Relaxed surfaces of SrRhP (P213)

Miller indices refer to the conventional cell with roughly a = 6.4 Å. A slab's termination, or an adsorbate's site, needn't be the most stable one. Unless it was free, the lattice is the bulk crystal's, which may come from another functional.

A (110) slab (12 P, 12 Rh and 12 Sr atoms), relaxed in r2SCAN:
36
Lattice="6.3331 0 0 0 8.9564 0 0 0 28.7663" pbc="T T F"
Sr 4.07 6.605 7.956
Sr 2.324 1.335 8.725
P 4.194 3.744 8.962
Rh 0.57 7.7 8.992
P 5.24 0.105 9.552
Rh 5.789 2.286 9.566
Rh 2.445 4.496 10.16
P 2.119 6.731 10.283
Sr 5.604 5.558 11.045
Rh 3.738 8.17 11.012
P 0.996 2.994 11.076
Sr 0.76 0.021 12.103
Sr 3.958 2.276 12.123
P 4.23 8.17 13.242
Rh 0.602 3.069 13.307
Sr 2.412 5.637 13.25
P 5.34 4.503 14.052
Rh 5.773 6.737 14.117
Rh 2.606 8.937 14.65
P 2.173 2.215 14.715
Sr 5.579 1.08 15.516
Rh 3.769 3.648 15.459
P 1.063 7.504 15.524
Sr 0.791 4.441 16.643
Sr 3.927 6.697 16.663
Sr 2.437 1.159 17.722
P 4.163 3.723 17.69
Rh 0.572 7.503 17.754
P 5.286 8.943 18.483
Rh 5.611 2.221 18.606
Rh 2.622 4.432 19.201
P 2.074 6.613 19.215
P 1.028 2.973 19.805
Rh 3.737 7.974 19.775
Sr 5.491 5.382 20.041
Sr 0.904 0.112 20.81

A (110) slab (12 P, 12 Rh and 12 Sr atoms), relaxed in r2SCAN:
36
Lattice="6.3331 0 0 0 8.9564 0 0 0 28.9028" pbc="T T F"
Sr 0.809 0.275 7.961
Sr 2.478 5.478 8.843
P 4.206 8.091 8.888
Rh 0.559 3.118 9.091
Rh 5.825 6.68 9.609
P 5.282 4.508 9.741
Rh 2.537 8.899 10.215
P 2.197 2.208 10.258
Sr 5.481 1.104 11.029
Rh 3.737 3.64 11.139
P 0.997 7.462 11.109
Sr 0.769 4.464 12.225
Sr 3.944 6.712 12.223
Sr 2.368 1.131 13.31
Rh 0.586 7.538 13.342
P 4.163 3.698 13.37
Rh 5.72 2.235 14.14
P 5.297 8.95 14.086
Rh 2.553 4.482 14.763
P 2.131 6.723 14.817
P 0.996 3.019 15.533
Sr 5.534 5.586 15.593
Rh 3.753 8.136 15.561
Sr 0.777 0.005 16.68
Sr 3.936 2.254 16.678
Rh 0.571 3.077 17.763
P 4.164 8.211 17.794
Sr 2.315 5.614 17.874
P 5.364 4.51 18.645
Rh 5.703 6.775 18.688
P 2.115 2.209 19.162
Rh 2.658 0.038 19.294
Rh 3.726 3.599 19.812
P 1.04 7.582 20.014
Sr 5.644 1.239 20.06
Sr 3.976 6.442 20.941

A (210) slab (16 P, 16 Rh and 16 Sr atoms), relaxed in r2SCAN:
48
Lattice="6.3331 0 0 0 14.1612 0 0 0 26.2036" pbc="T T F"
Rh 0.673 10.386 7.964
Rh 2.08 7.564 8.12
P 1.063 5.58 8.455
Sr 0.765 2.385 8.581
Sr 2.541 12.875 8.564
Sr 5.403 8.041 8.841
P 2.475 9.581 8.878
P 5.591 11.796 8.951
P 4.202 1.392 9.256
Sr 3.85 4.538 9.259
Rh 5.801 13.901 9.633
Rh 4.019 10.557 10.108
Rh 0.48 4.939 10.543
Rh 2.525 1.634 10.845
Sr 2.351 7.459 11.241
P 1.018 14.128 11.275
Sr 0.845 10.931 11.387
P 2.082 3.728 11.636
P 5.228 6.147 11.627
Sr 5.491 2.381 12.019
Sr 3.935 13.088 12.161
P 4.154 9.92 12.291
Rh 5.689 8.254 12.367
Rh 3.724 4.861 12.764
Rh 0.558 13.548 13.44
Rh 2.523 10.155 13.837
P 0.988 8.489 13.912
Sr 0.769 5.321 14.043
Sr 2.324 1.867 14.185
P 5.248 0.52 14.568
P 2.062 12.263 14.576
Sr 4.011 7.479 14.817
P 4.185 4.282 14.929
Sr 5.517 10.951 14.962
Rh 5.692 2.614 15.359
Rh 3.647 13.471 15.66
Rh 0.853 7.852 16.096
Rh 2.634 4.508 16.57
P 1.036 2.856 16.948
Sr 0.684 13.872 16.945
P 2.424 6.614 17.252
P 5.641 8.829 17.326
Sr 2.237 10.369 17.362
Sr 3.932 1.864 17.623
Sr 5.707 5.535 17.64
P 4.229 12.829 17.748
Rh 5.246 10.846 18.083
Rh 3.839 8.024 18.24

A (201) slab (16 P, 16 Rh and 16 Sr atoms), relaxed in r2SCAN:
48
Lattice="6.3331 0 0 0 14.1612 0 0 0 26.2334" pbc="T T F"
P 4.115 14.083 7.983
P 2.291 3.297 8.288
Sr 2.272 11.745 8.4
Sr 3.945 8.167 8.583
Rh 3.707 4.977 8.661
Rh 2.463 1.12 8.759
Rh 5.736 12.934 8.92
Sr 5.564 2.44 8.984
Sr 0.829 5.997 9.231
Rh 0.578 9.313 9.413
P 5.244 10.821 9.528
P 0.971 14.141 10.053
P 4.286 5.681 10.644
P 2.16 8.921 10.924
Rh 3.734 10.537 11.2
Sr 3.938 13.829 11.314
Sr 2.425 3.219 11.388
Rh 2.594 6.82 11.658
Rh 5.792 4.497 11.83
Sr 0.753 11.657 11.987
Rh 0.605 0.792 12.146
Sr 5.613 8.118 12.092
P 5.339 2.364 12.459
P 1.052 5.699 12.934
P 4.218 11.295 13.299
P 2.172 0.468 13.774
Rh 3.772 2.04 14.087
Sr 2.447 8.875 14.142
Sr 3.92 5.337 14.246
Rh 2.626 12.497 14.403
Rh 5.76 10.174 14.575
Sr 5.592 13.774 14.845
Sr 0.772 3.164 14.92
Rh 0.568 6.456 15.034
P 5.327 8.073 15.309
P 1.119 11.313 15.59
P 4.138 2.852 16.181
P 2.077 6.173 16.706
Rh 3.744 7.68 16.82
Sr 3.995 10.996 17.003
Sr 2.398 0.392 17.249
Rh 2.57 4.059 17.313
Rh 5.63 1.712 17.474
Rh 0.54 12.016 17.573
Sr 0.778 8.826 17.651
Sr 5.439 5.248 17.834
P 5.458 13.696 17.946
P 0.948 2.911 18.25

A (520) slab (36 P, 36 Rh and 36 Sr atoms), relaxed in r2SCAN:
108
Lattice="6.3331 0 0 0 34.1048 0 0 0 27.0939" pbc="T T F"
Rh 2.088 27.049 7.881
Rh 0.673 29.876 7.947
P 1.036 25.13 8.16
Sr 3.767 23.877 8.673
Sr 5.368 27.502 8.662
Sr 2.528 32.247 8.772
P 2.435 28.983 8.856
Sr 0.729 1.764 9.044
Rh 2.009 6.997 9.022
P 1.061 4.939 9.147
P 5.552 31.116 9.081
Rh 0.589 9.674 9.372
P 4.175 0.723 9.663
Sr 5.318 7.242 9.701
P 2.59 8.961 9.835
Sr 3.815 3.816 9.893
Sr 2.598 12.282 9.932
Rh 5.778 33.159 9.925
Rh 0.456 24.199 10.074
P 5.661 11.302 10.197
Rh 3.984 29.822 10.178
Sr 0.859 15.964 10.261
Rh 2.396 20.935 10.279
P 1.109 19.078 10.362
P 4.24 14.927 10.861
Sr 2.347 26.649 11.018
Rh 4.164 9.807 11.126
Rh 5.867 13.288 11.104
Sr 3.942 18.054 11.125
P 2.136 22.981 11.062
Rh 0.441 4.157 11.189
Sr 5.564 21.458 11.202
Rh 2.495 0.854 11.262
P 5.294 25.394 11.264
Sr 0.815 30.103 11.464
P 0.995 33.265 11.579
Sr 2.295 6.642 12.048
P 2.048 2.882 12.196
Rh 3.843 23.936 12.234
Rh 5.711 27.396 12.24
P 5.187 5.296 12.349
P 4.132 29.025 12.304
Sr 3.902 32.173 12.392
Sr 5.464 1.506 12.487
Sr 0.894 10.105 12.534
Rh 2.597 15.007 12.482
Rh 0.567 18.357 12.454
P 1.087 13.32 12.753
Rh 5.656 7.341 13.247
P 4.148 9.037 13.266
Rh 3.693 3.922 13.396
P 2.121 17.029 13.43
Sr 2.407 20.793 13.38
Sr 4.003 12.19 13.509
Sr 0.836 24.267 13.585
Sr 5.574 15.664 13.714
P 5.288 19.428 13.664
Rh 0.527 32.535 13.698
P 0.982 27.42 13.828
Rh 2.489 29.116 13.847
P 4.253 23.137 14.341
Sr 2.297 0.846 14.607
Rh 3.733 18.1 14.64
Rh 5.763 21.45 14.612
Sr 4.061 26.352 14.56
Sr 0.735 4.284 14.702
P 2.021 31.161 14.745
P 0.965 7.431 14.79
Rh 2.545 9.06 14.854
Rh 0.677 12.521 14.86
P 5.214 33.574 14.898
Sr 5.461 29.815 15.046
P 4.161 3.192 15.515
Sr 3.982 6.354 15.63
Rh 5.662 1.498 15.832
P 2.128 11.063 15.83
Sr 2.398 14.999 15.892
Rh 3.608 32.3 15.904
P 5.302 13.476 16.031
Sr 0.775 18.403 15.969
Rh 2.701 23.169 15.99
Rh 0.997 26.65 15.968
Sr 5.514 9.808 16.076
P 1.074 21.53 16.233
P 4.275 17.379 16.731
Rh 5.562 15.522 16.815
Sr 4.025 20.493 16.833
Rh 0.817 6.635 16.916
P 2.495 25.155 16.896
Rh 3.622 12.258 17.02
Rh 2.611 3.298 17.169
Sr 5.764 24.175 17.162
Sr 0.648 32.641 17.201
P 5.756 27.496 17.259
P 1.009 1.629 17.431
Sr 2.152 29.215 17.393
Rh 3.756 26.783 17.722
P 4.228 31.518 17.947
Sr 3.895 0.588 18.05
P 2.385 5.341 18.013
Rh 5.175 29.46 18.072
P 5.602 7.474 18.237
Sr 5.695 4.21 18.322
Sr 2.201 8.955 18.431
Sr 0.6 12.58 18.421
P 4.203 11.327 18.934
Rh 3.84 6.581 19.147
Rh 5.254 9.408 19.213

A (221) slab (20 P, 20 Rh and 20 Sr atoms), relaxed in r2SCAN with the first 24 atoms held:
60
Lattice="8.9564 0 0 4.4782 13.4345 0 0 0 26.1024" pbc="T T F"
P 5.262 7.688 11.014
Sr 3.393 2.262 11.47
P 2.239 5.262 11.7
Rh 4.478 5.694 11.803
Rh 10.365 10.256 11.922
Sr 6.717 0.339 12.014
P 5.934 3.956 12.069
P 8.956 8.471 12.122
Rh 6.717 8.872 12.314
Sr 7.803 11.965 12.526
Sr 8.956 3.347 13.005
Rh 9.787 6.525 12.978
P 0.784 0.224 13.125
Sr 3.393 8.233 13.581
P 11.195 11.233 13.811
Rh 4.478 11.665 13.914
Rh 5.887 2.793 14.033
Sr 6.717 6.31 14.125
P 4.478 1.008 14.233
P 5.934 9.927 14.18
Rh 2.239 1.408 14.425
Sr 3.325 4.501 14.637
Sr 8.956 9.318 15.116
Rh 9.787 12.496 15.089
P 4.735 9.892 7.803
Sr 2.242 1.617 7.951
Sr 7.364 0.21 8.122
Rh 11.625 10.641 8.196
Rh 5.283 11.947 8.45
Rh 5.28 8.02 8.838
Sr 4.458 4.862 8.903
P 5.066 1.847 8.958
Sr 7.751 9.914 9.153
Rh 8.997 13.136 9.689
P 6.821 12.761 9.802
P 8.878 2.525 9.931
Rh 1.437 4.177 9.913
Sr 11.263 7.909 9.875
P 10.407 11.355 9.926
Rh 6.673 2.958 10.18
Sr 7.829 5.934 10.42
Rh 0.717 0.546 10.81
Sr 4.418 10.801 10.982
P 9.656 6.116 15.191
Sr 7.844 0.819 15.663
P 6.788 3.764 15.913
Rh 8.994 4.164 16.099
Rh 5.834 8.751 16.1
Sr 6.814 12.309 16.189
P 1.456 2.397 16.305
P 4.381 7.015 16.298
Rh 11.084 7.194 16.582
Rh 5.288 5.044 16.899
Sr 12.281 10.304 16.909
Sr 4.415 1.958 17.179
P 9.75 12.235 17.34
Sr 7.758 6.628 17.834
P 6.79 9.775 17.808
P 10.183 8.524 18.075
Rh 8.912 10.283 18.174
